Relaxed surfaces of PbGd8O13 (P21/m)

Miller indices refer to the conventional cell with roughly a = 6.6 Å, b = 3.6 Å, c = 26.8 Å, beta = 92.3°. A slab's termination, or an adsorbate's site, needn't be the most stable one. Unless it was free, the lattice is the bulk crystal's, which may come from another functional.

A (11-3) slab (64 Gd, 104 O and 8 Pb atoms), relaxed in r2SCAN with the first 88 atoms held:
176
Lattice="7.5627 0 0 1.3518 28.2383 0 0 0 29.6371" pbc="T T F"
O 3.84 15.025 11.94
O 7.628 15.056 11.933
Gd 6.759 0.009 12.135
O 1.744 11.038 12.074
O 5.637 11.105 12.116
Gd 2.375 25.042 12.086
Gd 6.147 25.09 12.065
Gd 4.206 28.194 12.082
O 3.554 7.198 12.23
O 7.316 6.985 12.291
O 0.986 1.538 12.657
Gd 3.845 12.822 12.69
Gd 7.592 12.815 12.672
Gd 1.957 15.957 12.727
Gd 5.729 15.969 12.717
O 5.369 1.988 12.854
O 8.031 25.941 12.871
O 4.272 26.038 12.851
O 2.235 21.709 13.135
O 6.016 21.649 13.156
Pb 7.018 3.454 13.315
Pb 3.364 3.726 13.297
O 3.954 17.695 13.298
O 7.779 17.724 13.314
O 1.936 13.71 13.476
O 5.717 13.77 13.456
O 3.702 9.478 13.741
O 5.013 5.193 13.758
O 7.461 9.381 13.76
Gd 2.214 19.462 13.885
Gd 6.005 19.45 13.894
Gd 4.141 22.604 13.94
Gd 7.888 22.597 13.922
O 1.833 5.643 13.955
O 3.066 0.195 14.321
O 8.18 28.221 14.382
Gd 3.623 7.172 14.476
Gd 7.528 7.225 14.53
Gd 5.587 10.329 14.547
Gd 1.796 10.377 14.526
O 6.096 24.314 14.496
O 2.427 24.381 14.538
O 4.105 20.363 14.679
O 7.893 20.394 14.672
O 2.082 16.051 14.965
O 5.87 16.082 14.959
Gd 1.096 0.982 15.107
O 3.879 12.131 15.141
O 7.549 12.063 15.099
Gd 4.389 26.115 15.09
Gd 8.179 26.068 15.112
Gd 5.001 1.035 15.161
O 5.558 8.011 15.316
O 1.796 8.224 15.255
O 6.791 2.564 15.683
Gd 2.087 13.848 15.715
Gd 5.834 13.841 15.697
Gd 3.971 16.994 15.743
Gd 7.761 16.983 15.752
O 3.611 3.014 15.879
O 6.273 26.967 15.897
O 2.514 27.064 15.877
O 4.258 22.675 16.181
O 8.039 22.735 16.161
Pb 5.26 4.48 16.34
Pb 1.606 4.752 16.322
O 2.196 18.721 16.323
O 6.021 18.749 16.339
O 7.741 14.736 16.502
O 3.959 14.795 16.482
O 3.255 6.218 16.783
O 5.703 10.407 16.786
O 1.944 10.504 16.766
Gd 4.247 20.476 16.92
Gd 8.019 20.488 16.91
Gd 6.13 23.622 16.948
O 7.637 6.669 16.98
Gd 2.383 23.63 16.965
O 1.308 1.221 17.346
O 5.07 1.008 17.407
Gd 1.865 8.197 17.502
O 4.338 25.34 17.521
Gd 5.77 8.25 17.556
Gd 3.829 11.355 17.572
Gd 7.601 11.402 17.551
O 8.231 25.407 17.563
O 2.347 21.389 17.704
O 6.135 21.419 17.697
O 7.075 7.353 7.651
O 3.355 7.388 7.818
O 5.159 3.834 8.13
Gd 6.91 5.233 8.453
Gd 1.379 8.165 8.482
Gd 5.235 8.391 8.533
Gd 3.498 5.277 8.659
O 1.785 13.953 8.918
O 5.558 13.962 8.947
O 1.367 5.878 9.213
O 7.488 10.143 9.206
O 3.778 10.229 9.222
O 5.288 6.286 9.331
Gd 1.787 11.806 9.674
Gd 5.57 11.821 9.713
Gd 3.643 14.876 9.725
Gd 7.436 14.88 9.718
Pb 5.018 2.487 10.007
O 6.837 1.294 10.108
O 3.952 20.586 10.148
O 7.724 20.558 10.134
Pb 0.937 2.511 10.44
O 2.104 16.795 10.424
O 5.873 16.799 10.421
O 3.662 12.717 10.495
O 7.476 12.733 10.465
O 6.865 4.172 10.658
O 1.675 8.316 10.664
O 5.484 8.452 10.744
O 3.5 4.757 10.907
Gd 3.955 18.43 10.902
Gd 7.736 18.418 10.908
Gd 2.022 21.493 10.92
Gd 5.827 21.502 10.934
O 2.419 27.168 11.325
O 6.121 27.337 11.394
Gd 1.708 6.195 11.507
Gd 5.371 6.151 11.543
Gd 7.371 9.319 11.513
Gd 3.573 9.36 11.504
O 4.296 23.444 11.641
O 8.014 23.384 11.603
O 5.845 19.34 11.699
O 2.062 19.357 11.69
O 4.131 17.105 17.938
O 7.914 17.088 17.947
O 5.679 13.001 17.996
O 1.961 13.061 18.035
Gd 6.916 2.011 18.13
Gd 3.252 2.055 18.094
Gd 2.604 27.126 18.124
Gd 6.403 27.085 18.133
O 3.854 9.108 18.243
O 7.557 9.277 18.313
O 5.124 3.45 18.73
Gd 4.149 14.943 18.703
Gd 7.954 14.952 18.718
Gd 2.24 18.027 18.729
Gd 6.021 18.015 18.735
O 4.492 27.992 18.894
O 1.759 4.034 18.979
O 8.301 28.129 18.973
O 6.314 23.728 19.143
Pb 7.687 5.696 19.197
O 4.103 19.645 19.216
O 7.871 19.65 19.213
O 2.5 23.712 19.172
O 1.787 6.912 19.529
O 2.251 15.887 19.503
O 6.023 15.859 19.489
Pb 3.605 5.72 19.63
Gd 2.54 21.564 19.919
Gd 6.333 21.569 19.912
Gd 4.406 24.624 19.924
Gd 8.189 24.639 19.963
O 3.336 1.921 20.307
O 7.257 2.329 20.424
O 6.198 26.216 20.415
O 2.488 26.302 20.431
O 4.418 22.483 20.69
O 8.19 22.492 20.719
Gd 5.126 2.929 20.978
Gd 4.74 28.053 21.104
Gd 7.244 0.042 21.156
Gd 1.714 2.973 21.184
O 3.465 4.373 21.507
O 5.269 0.819 21.819
O 1.549 0.854 21.987

A (102) slab (32 Gd, 52 O and 4 Pb atoms), relaxed in r2SCAN:
88
Lattice="3.6463 0 0 0 30.3357 0 0 0 26.1673" pbc="T T F"
O 2.735 19.968 7.704
O 0.912 13.362 7.821
O 0.912 0.142 7.94
O 2.735 6.688 7.967
Gd 0.912 21.057 8.368
Gd 2.735 14.447 8.491
Pb 0.912 24.601 8.505
Gd 0.912 7.78 8.621
Gd 2.735 1.182 8.671
O 2.735 22.968 8.657
O 0.912 16.395 8.806
O 2.735 9.742 8.914
Gd 2.735 18.058 8.934
Gd 0.912 11.418 9.024
O 0.912 3.087 9.081
O 2.735 26.83 9.134
Gd 0.912 28.469 9.087
Gd 2.735 4.759 9.195
O 0.912 19.162 9.584
O 2.735 12.521 9.677
O 0.912 5.858 9.829
O 2.735 29.581 9.76
O 0.912 21.641 10.537
O 2.735 14.988 10.677
O 0.912 24.532 10.729
O 0.912 8.321 10.796
O 2.735 1.596 10.932
Gd 2.735 22.832 11.109
Gd 0.912 16.107 11.324
Pb 2.735 26.412 11.305
Gd 2.735 9.445 11.425
O 0.912 28.218 11.396
O 0.912 11.236 11.516
O 2.735 17.909 11.452
Gd 0.912 2.712 11.579
O 2.735 4.536 11.68
Gd 0.912 19.702 11.735
Gd 2.735 12.99 11.832
Gd 2.735 29.886 11.936
Gd 0.912 6.327 11.982
O 2.735 20.798 12.432
O 0.912 14.054 12.562
O 2.735 7.405 12.669
O 0.912 0.546 12.863
O 2.735 23.535 13.304
O 0.912 16.676 13.498
O 2.735 10.026 13.606
O 0.912 3.282 13.736
Gd 2.735 17.753 14.185
Gd 0.912 24.53 14.232
Gd 0.912 11.09 14.336
Gd 2.735 4.378 14.432
O 0.912 19.545 14.487
Gd 2.735 21.368 14.588
O 0.912 6.171 14.716
O 2.735 12.844 14.652
Gd 0.912 14.635 14.742
Gd 2.735 7.973 14.843
O 2.735 26.198 14.771
Pb 0.912 28.004 14.863
Gd 0.912 1.249 15.059
O 0.912 22.484 15.235
O 2.735 15.76 15.371
O 2.735 29.884 15.438
O 0.912 9.092 15.491
O 2.735 2.439 15.631
O 2.735 18.222 16.338
O 0.912 24.835 16.407
O 0.912 11.559 16.491
O 2.735 4.918 16.583
Gd 0.912 19.321 16.972
O 0.912 27.585 17.034
Gd 2.735 12.662 17.143
O 2.735 20.994 17.086
Gd 2.735 25.947 17.08
Gd 0.912 6.022 17.233
O 0.912 14.338 17.253
O 2.735 7.685 17.362
O 0.912 1.112 17.51
Gd 2.735 16.3 17.546
Gd 0.912 22.898 17.497
Gd 0.912 9.633 17.676
Pb 2.735 29.815 17.663
Gd 2.735 3.024 17.799
O 0.912 17.392 18.2
O 2.735 23.938 18.227
O 2.735 10.719 18.346
O 0.912 4.112 18.463

A (11-2) slab (64 Gd, 104 O and 8 Pb atoms), relaxed in r2SCAN with the first 116 atoms held:
176
Lattice="7.5627 0 0 3.1098 27.3802 0 0 0 32.3579" pbc="T T F"
Gd 1.54 7.589 11.917
Gd 5.312 7.638 11.901
Gd 1.958 16.726 12.276
Gd 5.73 16.738 12.268
O 7.127 0.171 12.432
O 1.511 5.199 12.425
O 5.312 5.418 12.388
O 3.502 9.251 12.657
O 7.395 9.313 12.706
Gd 3.842 19.85 12.651
Gd 7.657 19.855 12.669
O 5.598 13.229 12.965
O 1.824 13.261 12.961
Pb 1.213 1.577 13.053
Pb 5.122 1.849 13.065
O 7.621 17.546 13.156
O 3.847 17.577 13.153
Gd 1.788 10.951 13.448
O 9.612 21.493 13.411
Gd 5.603 10.957 13.466
O 5.943 21.556 13.46
O 6.771 3.256 13.685
O 4.133 25.389 13.73
O 7.934 25.607 13.692
Gd 3.715 14.068 13.85
Gd 7.487 14.081 13.842
O 3.591 3.681 13.93
O 5.46 7.517 14.141
O 1.657 7.418 14.15
Gd 4.133 23.169 14.217
Gd 7.905 23.218 14.201
O 3.694 11.752 14.346
O 7.475 11.813 14.333
Gd 5.381 5.143 14.618
O 5.712 15.733 14.61
O 1.975 15.759 14.628
Gd 5.964 26.302 14.56
Gd 9.869 26.349 14.62
Gd 1.723 5.19 14.677
O 3.993 19.739 14.891
O 7.774 19.678 14.905
Gd 3.554 8.323 15.021
Gd 7.345 8.274 15.037
O 9.789 23.975 15.096
O 6.03 24.074 15.087
O 0.986 0.43 15.308
Gd 3.972 17.424 15.388
Gd 7.763 17.411 15.396
O 7.316 5.885 15.545
O 3.554 6.103 15.508
O 5.369 0.856 15.553
O 1.744 9.936 15.777
O 5.637 9.999 15.827
Gd 5.899 20.54 15.79
Gd 9.646 20.535 15.771
O 3.84 13.914 16.085
O 7.628 13.946 16.082
Pb 7.018 2.262 16.173
Pb 3.364 2.535 16.185
O 5.863 18.231 16.276
O 2.088 18.263 16.273
O 7.854 22.178 16.531
Gd 3.845 11.642 16.586
Gd 7.592 11.637 16.568
O 4.185 22.241 16.581
O 5.013 3.941 16.805
O 9.938 26.074 16.85
O 6.176 26.292 16.813
Gd 1.957 14.753 16.97
Gd 5.729 14.766 16.962
O 1.833 4.367 17.05
O 7.461 8.103 17.271
O 3.702 8.202 17.262
Gd 6.147 23.903 17.321
Gd 9.937 23.854 17.337
O 1.936 12.438 17.467
O 5.717 12.499 17.453
Gd 3.623 5.828 17.738
O 3.954 16.418 17.73
O 7.779 16.444 17.748
Gd 4.206 26.987 17.681
Gd 8.111 27.034 17.74
Gd 7.528 5.875 17.797
O 6.016 20.364 18.025
O 9.798 20.425 18.011
Gd 1.796 9.008 18.141
Gd 5.587 8.959 18.157
O 8.031 24.66 18.216
O 4.272 24.759 18.207
O 6.791 1.115 18.428
Gd 2.214 18.109 18.508
Gd 6.005 18.096 18.516
O 1.796 6.788 18.628
O 3.611 1.541 18.673
O 5.558 6.57 18.665
O 7.549 10.621 18.897
O 3.879 10.684 18.947
Gd 4.141 21.226 18.91
Gd 7.888 21.22 18.892
O 2.082 14.6 19.205
O 5.87 14.631 19.202
Pb 5.26 2.947 19.293
Pb 1.606 3.22 19.305
O 4.105 18.916 19.396
O 7.893 18.948 19.393
Gd 2.087 12.327 19.707
Gd 5.834 12.322 19.688
O 6.096 22.864 19.651
O 9.989 22.926 19.701
O 3.255 4.626 19.925
O 4.418 26.978 19.933
O 8.18 26.759 19.97
Gd 7.761 15.439 20.09
Gd 3.971 15.451 20.082
Gd 4.389 24.588 20.441
Gd 8.179 24.539 20.457
O 1.234 6.047 7.915
O 6.876 2.571 7.969
O 5.057 6.113 7.969
Gd 1.053 3.843 8.532
Gd 5.22 3.92 8.546
Gd 3.097 6.791 8.787
Gd 6.939 7.009 8.826
O 3.124 4.412 9.289
O 6.936 4.862 9.415
O 1.704 8.678 9.714
O 5.51 8.752 9.741
O 3.544 12.488 9.844
O 7.316 12.486 9.863
Pb 6.825 1.221 10.032
Gd 3.542 10.28 10.357
Gd 7.328 10.29 10.396
O 0.853 2.717 10.634
Gd 1.627 13.334 10.74
Gd 5.404 13.326 10.747
O 5.311 2.96 10.767
O 3.417 6.673 10.973
O 7.231 6.842 11.043
O 1.665 11.111 11.252
O 5.425 11.089 11.278
Gd 3.453 4.47 11.559
Gd 7.137 4.483 11.587
O 3.852 15.134 11.636
O 7.62 15.124 11.625
O 9.533 18.945 11.761
O 5.748 18.979 11.779
O 3.958 13.232 20.597
O 7.744 13.198 20.579
O 2.077 17.043 20.722
O 5.871 17.053 20.733
Gd 3.244 0.314 20.771
Gd 6.929 0.327 20.799
O 4.264 21.066 21.106
O 8.067 21.088 21.08
O 6.26 25.335 21.315
O 10.075 25.504 21.384
O 5.071 1.836 21.591
Gd 4.301 18.843 21.618
Gd 8.087 18.851 21.611
O 1.966 2.08 21.724
Gd 6.163 21.887 21.961
Gd 9.95 21.897 22.001
Pb 3.557 3.576 22.326
O 2.385 19.689 22.514
O 6.175 19.691 22.495
O 7.981 23.425 22.617
O 4.225 23.499 22.644
O 6.555 27.315 22.943
O 7.257 0.385 23.069
Gd 6.552 25.168 23.532
Gd 10.395 25.386 23.571
Gd 5.162 0.877 23.812
Gd 1.766 0.953 23.826
O 3.506 2.226 24.389
O 4.695 26.13 24.443
O 8.434 26.064 24.389

A (101) slab (32 Gd, 52 O and 4 Pb atoms), relaxed in r2SCAN:
88
Lattice="3.6463 0 0 0 27.8278 0 0 0 30.7482" pbc="T T F"
O 0.912 4.517 7.647
O 2.735 0.881 7.893
Gd 0.912 2.314 8.191
Gd 2.735 5.336 8.635
O 2.735 10.823 9.164
O 2.735 3.205 9.269
O 0.912 7.063 9.444
Pb 2.735 27.679 9.754
Gd 2.735 8.684 9.921
Gd 0.912 11.742 10.054
O 0.912 1.259 10.386
O 0.912 17.321 10.546
O 0.912 9.592 10.791
O 2.735 13.558 10.773
O 2.735 5.206 10.936
Gd 0.912 15.165 11.271
Gd 2.735 2.992 11.434
Gd 2.735 18.228 11.45
Gd 0.912 6.161 11.783
O 2.735 23.758 11.942
O 2.735 16.079 12.164
O 0.912 20.036 12.193
O 2.735 7.888 12.295
O 0.912 11.76 12.294
O 0.912 3.683 12.498
Gd 2.735 21.63 12.701
Gd 0.912 24.673 12.857
Gd 0.912 9.554 13.002
Gd 2.735 12.704 13.17
O 0.912 22.539 13.597
O 2.735 26.419 13.559
O 0.912 14.412 13.666
O 2.735 18.25 13.701
Pb 0.912 0.245 13.836
O 2.735 10.443 13.91
O 0.912 6.163 13.997
Gd 2.735 16.043 14.37
Gd 0.912 19.189 14.591
O 2.735 2.196 14.781
Gd 0.912 3.864 14.831
Gd 2.735 7.072 14.934
O 2.735 20.9 15.145
O 0.912 24.734 15.095
O 0.912 16.906 15.323
O 2.735 12.754 15.425
O 0.912 8.76 15.603
O 2.735 4.926 15.653
Gd 0.912 22.588 15.814
Gd 2.735 25.796 15.917
O 0.912 27.464 15.968
Gd 2.735 10.471 16.157
Gd 0.912 13.617 16.379
O 0.912 19.216 16.838
O 2.735 23.497 16.751
Pb 2.735 1.587 16.912
O 0.912 11.41 17.047
O 2.735 15.248 17.082
O 0.912 3.241 17.189
O 2.735 7.121 17.151
Gd 0.912 16.956 17.578
Gd 2.735 20.106 17.746
Gd 2.735 4.986 17.892
Gd 0.912 8.03 18.047
O 2.735 25.977 18.25
O 2.735 17.9 18.454
O 0.912 21.772 18.453
O 2.735 9.624 18.555
O 0.912 13.581 18.585
O 0.912 5.902 18.806
Gd 2.735 23.499 18.965
Gd 0.912 11.432 19.299
Gd 0.912 26.668 19.314
Gd 2.735 14.495 19.477
O 0.912 24.454 19.813
O 0.912 16.102 19.975
O 2.735 20.068 19.957
O 2.735 12.339 20.202
O 2.735 0.573 20.362
Gd 2.735 17.917 20.694
Gd 0.912 20.976 20.827
Pb 0.912 1.981 20.994
O 2.735 22.597 21.304
O 0.912 26.454 21.48
O 0.912 18.837 21.585
Gd 0.912 24.324 22.114
Gd 2.735 27.346 22.557
O 0.912 0.952 22.855
O 2.735 25.143 23.102

A (11-1) slab (64 Gd, 104 O and 8 Pb atoms), relaxed in r2SCAN with the first 76 atoms held:
176
Lattice="7.5627 0 0 -2.6948 26.8766 0 0 0 29.3716" pbc="T T F"
O -0.544 7.693 12.146
Gd 1.844 21.017 12.132
Gd -1.947 21.068 12.122
O 3.349 7.749 12.202
O 1.704 17.532 12.404
O 5.486 17.47 12.41
O 2.724 1.618 12.471
Gd 1.684 15.175 12.629
Gd 5.474 15.161 12.635
O 7.107 2.013 12.764
Gd 3.675 24.089 12.837
O 1.552 11.608 12.913
O 5.34 11.64 12.914
Gd 0.017 24.128 12.902
Gd 1.557 9.293 13.148
Gd 5.304 9.29 13.129
O -0.062 21.716 13.099
O 3.742 21.815 13.102
O 5.173 5.699 13.416
O 1.414 5.798 13.419
Gd -0.205 18.22 13.371
Gd 3.611 18.224 13.389
Gd 1.334 3.385 13.616
O -0.2 15.905 13.605
O 3.575 15.874 13.604
Gd 5.239 3.424 13.681
O 1.808 25.5 13.754
Gd -0.332 12.339 13.889
Gd 3.44 12.352 13.883
O -1.373 25.895 14.047
O -0.353 9.981 14.114
O 3.429 10.043 14.108
O 5.566 19.764 14.316
Gd 3.298 6.446 14.396
Gd -0.492 6.497 14.386
O 1.896 19.821 14.372
O 3.269 4.014 14.624
O 7.07 4.235 14.612
Pb 2.971 0.343 14.826
O 1.666 13.904 14.837
Pb 6.88 0.612 14.87
O 5.491 13.928 14.859
O 0.087 23.597 15.085
O 3.887 23.818 15.073
O 5.26 8.011 15.324
Gd 0.086 21.335 15.311
Gd 3.858 21.386 15.3
O 1.591 8.067 15.381
O 0.966 1.937 15.649
O 3.728 17.789 15.589
O -0.054 17.851 15.582
Gd -0.074 15.493 15.807
Gd 3.716 15.48 15.814
O 5.349 2.331 15.942
Gd 1.917 24.407 16.016
O -0.206 11.927 16.092
O 3.582 11.958 16.092
Gd -1.741 24.447 16.08
Gd -0.202 9.612 16.326
Gd 3.546 9.608 16.307
O -1.82 22.034 16.278
O 1.984 22.133 16.28
Gd 5.6 18.539 16.549
O 3.415 6.017 16.595
O -0.344 6.116 16.597
Gd 1.853 18.542 16.568
Gd 7.139 3.703 16.795
O 1.817 16.192 16.783
O 5.605 16.224 16.784
Gd 3.481 3.743 16.859
O 0.05 25.819 16.933
Gd 1.682 12.671 17.061
Gd 5.473 12.657 17.068
O 4.432 26.213 17.226
O 5.452 10.299 17.293
O 1.671 10.362 17.286
O 1.689 25.672 7.984
Pb 6.018 0.037 8.539
O 5.506 19.418 8.469
O 3.508 22.822 8.748
Pb -0.14 26.787 8.702
O 1.673 19.92 8.95
O -0.159 22.989 8.902
O 1.571 13.542 8.955
Gd 3.737 20.597 8.98
Gd -0.352 20.687 9.007
O -0.23 17.036 9.248
O 3.475 17.052 9.217
O 4.22 1.273 9.445
O 5.191 7.723 9.463
Gd 3.293 14.841 9.536
Gd 1.771 23.979 9.454
Gd -0.107 14.842 9.566
O -0.51 11.236 9.727
O 3.441 11.219 9.732
Gd -2.179 23.699 9.654
O 1.175 1.779 9.838
Gd -0.65 9.001 10.04
Gd 3.504 9.011 10.048
Gd 5.407 17.729 10
Gd 1.622 17.949 10.142
O -2.128 21.59 10.067
O -0.532 5.318 10.217
O 3.124 5.369 10.177
O 3.64 25.386 10.247
O 5.37 15.185 10.298
Gd 3.052 3.103 10.439
Gd 1.47 11.928 10.532
O 1.616 15.675 10.546
Gd 7.061 3.166 10.568
O 1.427 9.361 10.802
Gd 5.244 12.051 10.752
O 0.291 25.691 10.794
Gd 5.078 6.073 11.058
O 5.224 9.837 11.063
Gd 1.315 6.128 11.238
O 3.585 19.635 11.196
O -0.145 19.664 11.176
O 5.013 3.596 11.434
O 1.29 3.927 11.518
Pb 4.565 0.177 11.711
Pb 0.931 0.301 11.708
O 3.439 13.629 11.68
O -0.241 13.656 11.697
O 1.863 23.248 11.689
O -1.949 23.605 11.894
O 3.658 20.006 17.424
Gd 1.559 6.839 17.459
O 0.233 20.088 17.486
Gd 5.318 6.898 17.561
O 1.519 4.185 17.728
Pb 5.078 0.975 17.966
O 5.339 4.71 18.008
O -0.191 14.122 18.052
O 3.74 14.177 18.089
Pb 1.114 0.653 18.231
O -1.711 23.865 18.15
O 2.162 24.271 18.316
O 3.396 8.248 18.407
O -0.063 8.288 18.462
Gd -1.693 21.591 18.465
Gd 2.068 21.758 18.601
O 6.73 2.241 18.748
O 1.923 17.991 18.652
O 3.673 2.613 18.931
Gd 1.914 15.835 18.951
O -1.829 19.18 19.003
O 5.54 12.073 19.149
Gd 0.06 24.675 19.075
Gd 5.665 15.686 19.179
Gd 4.19 24.638 19.207
O 1.779 12.511 19.41
O 0.124 22.494 19.424
O 1.73 6.107 19.529
Gd 5.543 9.808 19.496
O 4.047 22.416 19.479
Gd 1.733 9.939 19.623
Gd 3.648 18.897 19.634
Gd 0.243 18.886 19.668
Gd 1.787 3.966 19.914
O -0.004 16.634 19.873
O 3.809 16.666 19.878
O -1.63 25.922 19.913
Gd 5.417 3.794 19.976
O 5.466 7.471 20.072
Gd -0.293 12.841 20.162
Gd 3.843 12.833 20.184
O 1.959 20.134 20.251
O 3.702 10.618 20.474
O -0.205 10.654 20.476
Gd -0.017 6.966 20.562
Gd 3.387 7.035 20.607
O -0.224 4.694 20.749
O 5.572 14.145 20.792
O 3.634 4.805 20.906
O 1.655 8.231 21.194

A (110) slab (64 Gd, 104 O and 8 Pb atoms), relaxed in r2SCAN with the first 76 atoms held:
176
Lattice="7.5627 0 0 -0.9368 26.7477 0 0 0 28.7363" pbc="T T F"
Gd 6.997 3.034 11.962
O 6.931 5.323 11.97
O 3.172 5.422 11.984
Gd 3.315 8.924 12.13
Gd 7.062 8.923 12.111
O 3.31 11.251 12.172
O 7.098 11.282 12.177
Gd -0.33 14.812 12.319
Gd 3.442 14.826 12.314
O -0.319 17.131 12.37
O 3.462 17.194 12.371
Gd -0.189 20.737 12.511
Gd 3.602 20.686 12.515
O 3.603 22.958 12.559
O -0.16 23.179 12.574
Pb 3.792 26.586 12.734
Pb 1.076 0.1 12.809
O 5.027 3.507 12.968
O 1.265 3.728 12.983
Gd 5.056 5.949 13.031
Gd 1.266 6.001 13.027
O 1.405 9.492 13.172
O 5.187 9.555 13.173
Gd 1.426 11.86 13.229
Gd 5.198 11.874 13.224
O 1.558 15.435 13.37
O 5.333 15.404 13.366
Gd 1.553 17.762 13.412
Gd 5.369 17.763 13.431
O 1.696 21.264 13.558
O 5.5 21.363 13.573
Gd 1.775 23.684 13.649
Gd 5.433 23.652 13.58
O 2.724 1.323 13.74
O 7.107 1.68 14.078
O 7.018 7.393 14.139
O 3.349 7.442 14.202
O -0.314 13.323 14.38
O 3.424 13.302 14.356
O -0.239 19.183 14.535
O 3.654 19.232 14.597
O 3.566 24.945 14.659
O 0.385 25.302 14.996
Gd 1.334 2.941 15.087
Gd 5.239 2.972 15.156
O 5.173 5.262 15.164
O 1.414 5.36 15.178
Gd 1.557 8.863 15.324
Gd 5.304 8.862 15.305
O 1.552 11.189 15.366
O 5.34 11.221 15.371
Gd 1.684 14.764 15.508
Gd 5.474 14.75 15.513
O 1.704 17.132 15.565
O 5.486 17.07 15.564
Gd 1.844 20.624 15.709
Gd 5.616 20.676 15.705
O 1.845 22.896 15.753
O 5.645 23.118 15.768
Pb 2.034 26.524 15.927
Pb 6.88 0.039 16.003
O 3.269 3.445 16.162
O 7.07 3.667 16.177
Gd 3.298 5.887 16.225
Gd 7.07 5.939 16.221
O 7.21 9.431 16.365
O 3.429 9.494 16.367
Gd -0.332 11.799 16.423
Gd 3.44 11.813 16.418
O 3.575 15.342 16.56
O -0.2 15.374 16.564
Gd -0.205 17.7 16.606
Gd 3.611 17.701 16.625
O -0.062 21.203 16.752
O 3.742 21.301 16.767
Gd 3.675 23.591 16.774
O 2.981 1.989 7.924
O 6.967 7.778 8.265
O 3.333 13.71 8.437
Gd 4.732 3.243 8.734
O 4.863 5.466 8.74
O -0.313 19.533 8.661
O 1.255 5.355 8.84
Gd 1.304 3.16 8.943
O 3.651 25.695 8.914
Gd 5.274 8.938 9.016
Gd 1.113 8.952 8.999
O 5.125 11.179 9.033
O 1.343 11.207 9.05
O 5.238 17.125 9.138
Pb 2.777 0.193 9.236
Gd 1.647 14.925 9.223
Gd 5.065 14.922 9.187
O 1.529 17.115 9.173
O 3.431 19.953 9.162
Gd 5.482 20.642 9.328
Gd 1.409 20.704 9.346
O 5.215 22.868 9.522
O 1.612 22.996 9.579
Pb 6.268 0.031 9.659
O 6.742 3.477 9.673
Gd 6.852 5.985 9.719
O 3.189 8.658 9.674
Gd 3.063 6.128 9.891
Gd 3.251 12.008 9.867
O 3.111 3.813 9.953
O -0.431 15.16 10.007
Gd -0.4 17.702 10.017
O 6.991 9.711 10.108
Gd 7.004 11.896 10.073
Gd 3.387 17.902 10.184
O 3.381 15.593 10.304
Gd 3.463 23.954 10.328
Gd -0.406 23.602 10.416
O 4.616 1.398 10.469
O -0.356 21.465 10.509
O 1.265 1.864 10.906
O 1.123 7.499 11.016
O 5.259 7.557 11.081
O 5.174 13.401 11.146
O 1.54 13.457 11.19
O 1.633 19.449 11.381
O 5.322 19.415 11.391
O 5.355 25.177 11.376
O 2.128 25.382 11.895
Gd 3.088 2.969 11.975
O 0.982 1.243 16.841
Gd 0.022 23.656 16.761
O 5.35 7.209 17.345
O 5.318 1.448 17.361
O 1.477 7.175 17.356
O 1.57 13.168 17.547
O 5.499 13.223 17.591
O 1.987 19.125 17.72
O 5.413 19.068 17.655
O 1.845 24.76 17.83
O 3.466 5.16 18.227
Gd 3.516 3.023 18.321
O 6.056 25.227 18.267
Gd 7.21 2.671 18.409
O -0.271 11.031 18.433
Gd -0.277 8.723 18.552
O 3.682 16.914 18.628
Gd 3.51 8.922 18.72
O 3.541 11.465 18.729
Gd 3.669 14.728 18.663
Gd 0.046 20.497 18.845
O -0.002 22.811 18.784
Gd -0.142 14.617 18.869
Gd 3.82 20.639 19.018
O -0.08 17.967 19.062
O 3.93 23.147 19.064
Pb 4.405 26.594 19.077
O 1.498 3.629 19.157
O 5.458 3.757 19.214
Gd 1.701 5.92 19.39
Gd 5.191 5.983 19.409
Gd 1.463 11.7 19.513
Gd 5.607 11.703 19.549
Pb 0.333 26.432 19.501
O 7.241 6.671 19.574
O 1.581 9.51 19.563
O 5.434 9.5 19.598
O 1.767 15.418 19.686
O 5.547 15.446 19.703
Gd 1.997 17.673 19.738
Gd 5.398 17.687 19.72
O 7.022 0.93 19.822
Gd 1.806 23.465 19.793
O 1.855 21.27 19.896
O 5.81 21.158 19.997
Gd 5.94 23.382 20.002
O 3.423 7.091 20.075
O -0.224 12.915 20.299
O 3.705 18.846 20.471
O 0.129 24.636 20.812
